Relaxed structures: In0.125Ga0.875As0.25Sb0.75/In0.25Al0.75As0.1875Sb0.8125 on InAs(001)

Each layer is strained to the substrate's lattice, and an alloy is one quasirandom cell.

A superlattice of the two layers (Al17As11Ga20In11Sb37), relaxed in r2SCAN:
96
Lattice="8.6069 0 0 0 8.6069 0 0 0 36.7233" pbc="T T T"
In 0.047 4.349 0.654
Ga 4.291 4.338 0.833
Ga 4.33 8.579 0.95
Ga 8.6 8.558 0.875
As 2.131 8.519 2.229
Sb 6.441 4.297 2.327
As 6.495 8.602 2.303
Sb 2.199 4.398 2.374
Ga 6.468 6.554 3.715
In 2.053 2.012 3.826
Ga 6.543 2.045 3.773
Ga 2.151 6.61 3.781
Sb 4.409 2.1 5.319
As 8.485 2.091 5.328
Sb 4.335 6.523 5.267
Sb 8.584 6.493 5.274
Ga 8.567 4.206 6.678
Ga 4.317 4.318 6.739
Ga 8.492 0.07 6.789
Ga 4.425 8.605 6.862
Sb 2.153 0.018 8.214
As 6.462 0.011 8.241
Sb 2.129 4.283 8.238
Sb 6.459 4.3 8.275
Ga 6.44 2.018 9.692
Ga 2.153 6.487 9.745
Ga 6.461 6.594 9.663
Ga 2.169 2.12 9.77
Sb 8.586 2.018 11.222
Sb 8.575 6.594 11.206
Sb 4.327 2.096 11.281
Sb 4.343 6.508 11.258
Ga 4.374 4.299 12.704
In 8.53 4.313 12.738
Ga 4.312 0.002 12.91
Ga 8.599 8.599 12.907
Sb 2.251 4.374 14.213
As 2.144 8.552 14.226
As 6.463 0.026 14.303
Sb 6.347 4.285 14.421
Ga 2.19 6.552 15.664
Ga 6.415 6.601 15.732
Ga 6.485 2.015 15.845
In 2.103 2.079 15.791
Sb 0.019 6.412 17.144
As 8.521 2.173 17.275
Sb 4.276 6.541 17.289
Sb 4.363 2.075 17.435
Al 8.57 4.22 18.661
In 0.07 0.031 18.821
Al 4.326 4.345 18.796
Al 4.187 8.564 18.999
Sb 2.106 4.367 20.246
Sb 6.492 4.375 20.332
As 2.183 8.536 20.415
Sb 6.401 8.532 20.42
Al 2.132 6.521 21.84
In 2.145 2.107 21.906
In 6.471 2.157 22.041
Al 6.482 6.45 21.983
Sb 4.272 6.468 23.447
Sb 0.039 6.483 23.499
Sb 0.052 2.119 23.744
Sb 4.26 2.12 23.69
Al 4.302 4.358 25.046
Al -0.001 4.377 25.114
Al 0.104 8.521 25.219
Al 4.21 8.531 25.154
Sb 2.184 4.43 26.581
As 2.183 8.465 26.595
Sb 6.419 4.346 26.653
Sb 6.434 8.565 26.657
In 2.171 2.07 28.055
Al 6.43 2.146 28.168
Al 2.264 6.542 28.156
Al 6.327 6.465 28.265
Sb 0.028 6.411 29.6
Sb 8.559 2.202 29.728
As 4.258 6.486 29.665
Sb 4.344 2.135 29.788
Al 4.282 4.457 31.131
Al 0.022 4.359 31.245
Al 4.22 8.465 31.184
In 0.079 8.556 31.353
Sb 6.425 4.431 32.729
As 2.315 8.482 32.747
Sb 2.191 4.409 32.768
Sb 6.307 8.501 32.785
In 2.253 2.027 34.268
Al 2.233 6.587 34.316
In 6.385 2.161 34.363
Al 6.412 6.472 34.416
Sb 0.034 6.617 35.806
Sb 0.041 1.999 35.945
Sb 4.304 6.486 36.019
Sb 4.284 2.131 36.16
